Relaxed surfaces of HfSiSe (P4/nmm)

Miller indices refer to the conventional cell with roughly a = 3.6 Å, c = 8.3 Å. A slab's termination, or an adsorbate's site, needn't be the most stable one. Unless it was free, the lattice is the bulk crystal's, which may come from another functional.

A (001) slab (4 Hf, 4 Se and 4 Si atoms), relaxed in r2SCAN:
12
Lattice="3.5285 0 0 0 3.5285 0 0 0 30.8353" pbc="T T F"
Se 2.646 2.646 7.473
Hf 0.882 0.882 8.645
Si 2.646 0.882 10.772
Si 0.882 2.646 10.772
Hf 2.646 2.646 12.901
Se 0.882 0.882 14.042
Se 2.646 2.646 16.794
Hf 0.882 0.882 17.934
Si 2.646 0.882 20.064
Si 0.882 2.646 20.064
Hf 2.646 2.646 22.19
Se 0.882 0.882 23.363
